Relaxed structures: Sb3Ru on amorphous ZrO2

The learned potential PET-MAD made the oxide and the electrode by melting and quenching. DFT then relaxed the atoms toward forces of 0.1 eV/Å.

A periodic stack of oxide and electrode (O84Ru12Sb36Zr42), relaxed in r2SCAN:
174
Lattice="10.5 0 0 0 10.5 0 0 0 27.714" pbc="T T T"
Zr 6.46 8.31 0.1
Zr 7.732 1.666 0.375
Zr 3.87 10.339 0.424
Zr 3.525 3.209 0.617
O 0.11 5.182 0.649
O 6.907 10.318 0.809
O 7.115 3.629 0.932
O 5.745 6.492 1.106
Zr 9.63 6.769 1.113
O 1.634 2.49 1.19
O 9.504 2.638 1.316
O 4.726 8.762 1.331
O 2.046 10.057 1.315
O 7.925 8.122 1.626
O 4.433 1.446 1.739
O 10.096 0.027 1.814
O 2.239 7.317 1.753
O 3.894 4.644 1.972
Zr 4.093 7.009 2.329
O 7.542 1.501 2.541
O 8.534 5.544 2.458
Zr 8.199 9.887 2.502
Zr 0.614 1.756 2.742
Zr 8.049 3.556 2.816
O 10.157 7.614 3.035
Zr 1.466 8.736 2.978
Zr 5.544 1.139 3.592
O 3.406 8.536 3.703
O 6.474 9.868 3.701
O 9.861 2.984 3.82
O 5.984 3.253 3.766
O 1.192 0.159 3.909
O 2.322 2.755 3.897
Zr 3.846 4.232 3.975
O 5.054 6.111 4.078
O 2.488 5.689 4.185
Zr 8.821 6.494 4.249
O 9.017 10.04 4.395
O 8.033 4.527 4.728
O 3.971 0.633 4.818
O 7.462 7.598 5.177
O 1.252 8.359 5.257
O 6.628 1.287 5.493
O 10.187 5.818 5.527
Zr 3.417 9.231 5.619
O 4.243 3.242 5.746
Zr 7.334 9.859 5.712
Zr 2.558 1.977 5.793
Zr 9.974 3.611 5.797
Zr 0.144 10.181 5.77
Zr 6.618 3.425 5.886
Zr 1.72 6.149 5.9
Zr 5.572 6.85 5.87
O 0.402 1.749 5.958
O 5.424 8.984 6.181
O 1.489 4.139 6.334
O 3.538 7.168 6.311
O 2.163 0.012 6.564
O 6.053 5.161 6.719
O 8.372 3.112 6.821
O 9.02 9.779 6.861
Sb 7.569 7.787 8.89
Sb 1.247 6.763 9.035
Sb 6.836 0.53 9.193
Sb 3.007 1.79 9.181
Sb 2.908 9.267 9.631
Sb 9.2 4.985 9.679
Sb 9.954 10.149 9.893
Ru 9.661 7.618 10.348
Sb 3.135 4.404 10.426
Ru 4.746 0.29 10.689
Sb 6.995 3.126 10.753
Ru 2.992 6.939 11.09
Ru 7.225 9.175 11.079
Ru 1.669 0.63 11.201
Ru 0.778 5.224 11.229
Sb 0.037 2.645 11.716
Sb 4.94 8.444 11.855
Sb 1.08 8.528 12.038
Sb 4.76 2.281 12.311
Ru 8.68 4.46 12.334
Sb 8.19 7.013 12.358
Sb 8.147 0.392 12.719
Ru 2.367 3.186 12.78
Sb 3.186 5.684 13.4
Sb 2.832 0.392 13.545
Ru 5.588 10.421 13.493
Ru 7.03 2.495 13.643
Sb 6.364 5.023 13.743
Sb 0.347 4.868 13.871
Sb 8.791 8.366 14.853
Ru 7.942 0.294 15.387
Sb 2.368 2.636 15.367
Sb 5.134 8.726 15.464
Sb 0.117 0.521 15.593
Sb 5.524 1.555 15.599
Sb 8.637 2.881 15.645
Sb 1.611 8.417 15.644
Sb 6.591 5.8 16.557
Sb 9.911 6.649 16.855
Ru 7.297 8.281 17.014
Sb 3.965 5.629 17.731
Sb 7.801 0.285 18.037
Sb 1.274 10.094 18.042
Sb 7.67 3.774 18.317
Sb 5.054 9.807 18.252
Sb 9.507 8.517 18.929
Sb 4.886 3.134 18.989
Sb 5.895 7.248 19.21
O 0.682 3.509 20.748
O 2.015 6.412 20.76
O 5.014 3.688 21.021
O 3.493 9.381 21.177
O 8.152 2.197 21.275
O 9.399 6.367 21.262
O 7.446 8.724 21.376
Zr 0.515 5.314 21.543
O 9.857 0.168 21.638
Zr 7.636 0.101 21.773
O 5.799 0.901 21.834
Zr 10.084 2.297 21.874
Zr 3.168 7.539 21.882
O 2.927 2.016 22.117
Zr 6.723 3.411 22.184
Zr 3.949 0.314 22.463
Zr 8.102 7.157 22.523
Zr 3.458 3.88 22.577
O 4.302 6.024 22.619
O 9.643 4.016 22.826
O 7.103 5.275 22.759
O 1.67 8.166 23.108
O 1.782 4.999 23.165
Zr 0.27 9.828 23.258
O 9.423 8.378 23.482
O 5.19 3.704 23.607
O 10.257 1.453 23.8
O 6.477 7.729 23.806
O 4.234 8.92 23.752
O 7.614 10.474 23.803
O 2.163 0.012 23.883
O 7.517 2.626 23.986
O 4.719 0.926 24.422
Zr 5.555 6.078 24.381
O 8.765 6.279 24.492
O 2.982 3.279 24.64
Zr 8.73 4.289 24.675
Zr 5.984 9.541 24.832
Zr 2.605 8.386 25.008
O 3.526 6.538 25.097
Zr 8.784 1.034 25.233
Zr 2.486 1.418 25.319
Zr 1.917 5.201 25.291
O 10.283 9.798 25.312
Zr 5.511 2.648 25.394
O 6.758 4.594 25.45
O 1.025 7.122 25.482
O 0.087 4.451 25.556
Zr 9.372 7.831 25.644
O 7.624 8.896 26.04
O 6.787 1.332 26.21
O 8.87 2.891 26.34
O 5.806 6.851 26.285
O 0.915 1.58 26.491
O 2.39 9.827 26.493
O 5.032 9.455 26.581
O 3.85 1.605 26.846
O 4.972 3.883 26.996
O 2.239 4.161 27.033
O 9.122 0.513 27.176
O 8.287 6.458 27.259
Zr 0.211 3.435 27.473
Zr 6.534 5.24 27.468
Zr 0.476 10.203 27.542
O 10.268 8.312 27.565

A periodic stack of oxide and electrode (O84Ru12Sb36Zr42), relaxed in r2SCAN:
174
Lattice="10.5 0 0 0 10.5 0 0 0 27.5905" pbc="T T T"
O 4.485 10.473 0
Zr 7.992 9.711 0.058
O 8.795 4.677 0.161
Zr 1.445 6.031 0.19
Zr 3.64 8.563 0.205
O 0.392 1.134 0.319
Zr 7.566 2.929 0.267
Zr 1.817 2.647 0.593
O 6.262 4.648 0.719
O 5.787 1.949 0.758
O 8.207 1.046 0.876
O 6.45 8.808 0.997
O 4.629 6.649 1.058
O 2.141 4.561 1.477
O 2.161 7.598 1.531
Zr 4.401 4.475 1.597
O 10.407 6.487 1.577
O 7.661 6.73 1.609
O 3.129 1.532 1.741
O 9.122 9.338 1.835
Zr 4.983 0.57 2.019
Zr 9.795 0.997 2.111
Zr 8.908 5.241 2.171
O 4.025 9.25 2.189
O 8.629 3.069 2.329
O 0.775 2.407 2.489
Zr 0.347 8.233 2.627
Zr 7.34 8.363 2.867
O 0.893 10.222 2.886
O 5.015 3.243 2.986
Zr 3.668 7.541 3.216
O 6.633 10.374 3.183
O 3.521 5.528 3.346
Zr 2.158 1.362 3.544
O 5.7 7.183 3.53
O 9.206 7.648 3.823
O 10.205 4.636 3.857
O 7.595 4.919 3.927
O 1.574 7.277 3.998
O 4.151 0.87 4.112
O 9.2 1.06 4.183
Zr 1.688 5.005 4.231
O 2.603 3.215 4.461
Zr 8.686 3.164 4.471
Zr 4.731 3.074 5.004
O 7.16 8.54 4.98
O 6.827 2.314 5.093
Zr 6.513 6.105 5.085
O 3.55 8.513 5.074
Zr 6.996 0.237 5.184
O 1.671 0.688 5.425
O 5.213 4.848 5.774
Zr 8.865 8.102 5.925
O 0.273 8.809 5.878
Zr 10.265 0.756 6.032
Zr 3.731 0.11 6.097
O 9.774 2.635 6.113
O 1.855 5.788 6.051
Zr 1.962 7.791 6.084
O 8.01 6.38 6.363
O 5.625 10.21 6.412
O 8.566 10.185 6.409
O 4.063 1.992 6.557
O 2.606 9.433 7.364
Sb 1.079 9.974 8.745
Sb 3.376 3.829 9.08
Sb 9.062 7.774 9.121
Sb 5.853 1.055 9.284
Sb 0.654 4.992 9.319
Sb 7.014 5.768 9.816
Ru 1.119 7.55 9.805
Sb 3.78 8.469 9.829
Sb 8.507 1.666 10.425
Sb 7.008 9.44 10.907
Sb 3.517 1.591 10.954
Sb 3.224 5.888 11.026
Ru 2.002 9.953 11.178
Sb 9.021 4.361 11.315
Ru 5.578 7.288 11.46
Ru 0.843 5.593 12.098
Sb 0.288 8.072 12.147
Sb 0.203 0.755 12.494
Ru 8.056 0.507 12.826
Sb 7.853 7.05 12.828
Sb 3.469 9.4 13.22
Sb 5.583 1.347 13.309
Sb 1.356 3.305 13.255
Ru 9.182 4.886 13.815
Ru 6.11 9.139 13.801
Sb 4.732 6.756 13.886
Sb 8.561 2.504 14.407
Sb 8.729 9.332 14.719
Sb 0.882 5.893 14.919
Sb 7.07 5.307 15.25
Ru 4.102 0.229 15.296
Sb 1.494 0.939 15.381
Ru 7.068 0.622 15.733
Sb 4.854 2.752 15.799
Ru 0.183 3.396 15.795
Sb 5.692 8.938 16.397
Ru 9.254 5.961 16.46
Ru 7.705 3.348 16.839
Sb 3.589 6.102 17.13
Sb 9.293 1.098 17.338
Sb 10.362 8.145 17.482
Sb 2.215 3.506 17.654
Sb 3.013 0.217 17.82
Sb 6.299 1.486 18.101
Sb 7.567 7.305 18.131
Sb 9.841 4.213 18.223
Sb 6.045 4.819 18.492
Sb 2.387 7.964 18.848
O 7.516 2.985 20.625
O 7.577 10.477 20.621
O 4.827 6.75 20.875
O 2.696 4.709 21.236
Zr 6.483 1.452 21.345
Zr 4.603 4.777 21.395
O 4.679 2.611 21.565
O 7.324 8.055 21.628
O 0.187 3.126 21.664
O 0.14 10.003 21.861
O 9.514 5.437 22.039
Zr 5.227 8.29 21.998
O 5.065 10.359 21.956
Zr 8.691 3.55 22.076
O 1.24 6.955 22.128
Zr 8.635 9.696 22.091
O 8.819 1.429 22.546
O 6.916 4.854 22.467
Zr 1.157 5.016 22.456
Zr 0.597 1.401 22.7
O 2.371 0.158 22.798
Zr 8.004 6.557 22.837
Zr 1.513 8.71 22.924
Zr 4.007 1.368 23.163
O 2.236 2.567 23.311
O 4.669 5.196 23.344
O 9.404 8.037 23.292
O 3.548 8.087 23.341
O 6.396 1.994 23.376
O 6.035 7.654 23.785
O 7.665 10.016 23.86
O 8.25 3.545 24.176
O 0.352 4.011 24.236
O 2.414 5.419 24.272
Zr 6.083 4.033 24.352
O 10.346 1.043 24.544
Zr 8.144 1.505 24.699
O 4.271 2.931 24.724
O 4.673 0.284 24.835
O 8.49 6.054 24.788
Zr 4.059 6.631 24.791
O 0.897 8.864 24.775
Zr 2.251 3.576 25.09
Zr 6.097 9.332 25.078
Zr 9.566 7.851 25.342
Zr 9.567 4.477 25.738
O 5.663 5.56 25.733
O 6.486 2.82 26.012
Zr 0.911 0.108 26.185
O 7.042 0.312 26.171
O 2.358 1.674 26.217
O 4.971 8.052 26.242
O 8.981 2.547 26.348
O 0.006 6.413 26.326
O 7.585 8.082 26.278
Zr 4.717 1.72 26.543
O 2.881 6.701 26.573
O 9.689 9.508 26.577
O 1.021 4.072 26.764
O 2.021 9.359 27.13
O 3.718 3.409 27.428
Zr 6.32 6.621 27.537

A periodic stack of oxide and electrode (O84Ru12Sb36Zr42), relaxed in r2SCAN:
174
Lattice="10.5 0 0 0 10.5 0 0 0 27.8235" pbc="T T T"
O 4.312 2.476 0.087
Zr 8.748 8.916 0.343
Zr 6.844 5.647 0.371
Zr 3.417 7.31 0.482
O 4.666 8.953 0.496
Zr 9.686 3.963 0.642
O 2.385 0.405 0.658
O 8.295 2.265 0.728
O 0.941 2.636 0.911
Zr 6.219 2.271 1.087
O 7.242 7.642 1.145
O 1.687 8.175 1.09
O 0.637 5.165 1.18
O 5.002 6.255 1.198
O 10.278 10.363 1.157
O 5.139 0.688 1.7
O 9.71 7.77 1.731
O 6.123 4.195 1.795
O 7.739 10.06 1.833
O 3.065 3.95 1.932
O 8.337 5.252 1.876
Zr 5.839 9.32 2.227
Zr 1.709 9.836 2.267
Zr 9.082 1.081 2.53
Zr 0.858 6.639 2.469
O 3.015 6.773 2.656
O 9.633 3.138 2.759
Zr 4.394 5.12 2.854
Zr 1.445 2.998 3.034
O 7.17 1.974 3.053
Zr 8.198 7.167 3.071
O 3.557 9.485 3.191
O 0.652 0.872 3.293
Zr 7.627 3.946 3.435
O 6.163 7.833 3.561
O 3.022 1.949 3.677
O 1.565 4.853 3.864
O 9.988 6.421 3.906
O 1.153 8.471 3.857
O 5.465 3.887 4.093
O 5.993 10.384 4.159
O 7.507 5.713 4.438
O 8.951 0.774 4.534
Zr 3.954 0.534 4.7
Zr 3.168 7.676 4.661
O 8.49 8.394 4.662
O 4.135 5.878 4.83
Zr 7.068 1.31 5.265
O 0.637 2.822 5.27
Zr 0.437 0.768 5.388
O 7.856 3.315 5.381
Zr 10.316 7.795 5.536
Zr 6.522 8.631 5.568
O 2.3 0.175 5.673
O 4.449 8.792 5.692
O 5.069 1.897 5.82
Zr 1.101 4.775 5.816
O 1.694 6.885 5.847
Zr 4.612 3.988 5.948
O 10.403 9.58 6.339
Zr 7.779 5.27 6.404
O 9.824 5.77 6.488
O 7.106 10.277 6.522
O 2.75 4.175 6.681
O 7.07 7.106 6.766
O 6.023 4.535 7.14
Sb 8.992 2.245 8.38
Sb 8.936 8.627 8.977
Sb 6.542 1.23 9.122
Sb 6.115 6.819 9.441
Sb 8.591 4.965 9.654
Sb 1.081 4.207 10.027
Ru 8.918 0.431 10.271
Sb 4.714 9.121 10.379
Sb 0.64 9.411 10.474
Ru 7.678 2.857 10.97
Sb 5.345 4.176 10.977
Ru 7.378 8.625 11.147
Sb 10.444 2.096 11.641
Ru 9.662 4.84 12.064
Sb 1.767 5.813 12.203
Sb 7.242 0.545 12.272
Sb 5.461 7.178 12.437
Sb 3.503 0.727 12.62
Ru 9.64 9.763 12.658
Sb 9.024 7.249 12.788
Sb 7.316 4.199 13.185
Sb 3.227 3.548 13.543
Ru 7.089 8.87 13.816
Sb 1.449 9.281 13.813
Ru 1.208 1.506 13.935
Sb 0.218 4.092 14.344
Sb 4.781 9.554 14.737
Sb 9.392 0.66 15.078
Ru 9.392 8.582 15.192
Sb 4.016 5.82 15.66
Sb 5.873 1.859 15.828
Sb 0.597 6.725 15.824
Ru 2.835 8.102 15.766
Sb 7.189 7.477 16.046
Sb 2.398 1.796 16.319
Ru 1.137 10.089 16.4
Ru 7.268 10.142 16.423
Sb 8.815 3.82 16.866
Ru 4.258 0.057 17.082
Sb 5.935 4.28 17.638
Sb 9.608 9.178 17.82
Sb 2.712 4.206 17.869
Sb 3.539 7.942 18.212
Sb 8.185 1.353 18.371
Sb 0.101 5.441 18.363
Sb 6.124 9.224 18.633
Sb 2.154 10.3 18.825
Sb 5.228 1.555 19.101
O 7.586 5.263 21.096
O 4.059 9.271 21.183
O 2.526 2.334 21.328
O 1.695 7.555 21.288
O 10.147 9.785 21.376
O 0.247 4.569 21.489
O 3.662 5.535 21.479
O 5.608 7.386 21.724
Zr 3.179 0.515 21.787
Zr 2.158 4.186 21.775
O 7.406 0.16 22.063
Zr 5.862 5.378 22.071
O 8.416 2.64 22.237
O 5.447 3.397 22.161
Zr 3.46 7.467 22.189
Zr 5.899 9.303 22.337
Zr 8.955 4.694 22.391
Zr 0.312 8.242 22.5
Zr 9.444 0.693 22.6
O 4.911 0.681 22.776
Zr 6.578 1.994 22.917
O 2.053 9.958 23.022
O 9.636 6.7 23.322
O 0.357 1.873 23.451
O 7.063 5.209 23.7
O 4.399 8.647 23.739
O 2.093 4.3 23.757
O 1.967 7.455 23.94
O 9.98 9.572 23.878
O 4.518 5.961 24.022
O 6.92 8.662 24.072
O 9.39 4.222 24.418
O 8.132 0.921 24.46
O 6.431 2.715 24.801
Zr 0.638 3.225 24.819
Zr 2.614 9.27 24.876
Zr 5.766 4.6 25.246
Zr 2.813 5.825 25.244
Zr 8.472 9.48 25.171
Zr 9.589 6.069 25.403
Zr 5.532 8.246 25.574
O 0.837 5.298 25.774
O 4.307 10.074 25.802
O 3.894 4.181 25.854
O 3.461 7.671 26.136
O 1.342 10.127 26.085
Zr 7.807 2.017 26.256
O 1.859 2.372 26.282
O 9.43 7.963 26.282
O 6.075 6.375 26.363
O 9.847 2.698 26.562
O 7.038 8.996 26.648
O 9.067 0.174 26.794
O 6.696 3.826 27.063
O 8.778 5.364 27.144
O 6.327 1.077 27.192
Zr 0.551 0.968 27.31
O 2.755 5.648 27.423
Zr 4.249 0.429 27.62
Zr 2.734 3.626 27.709
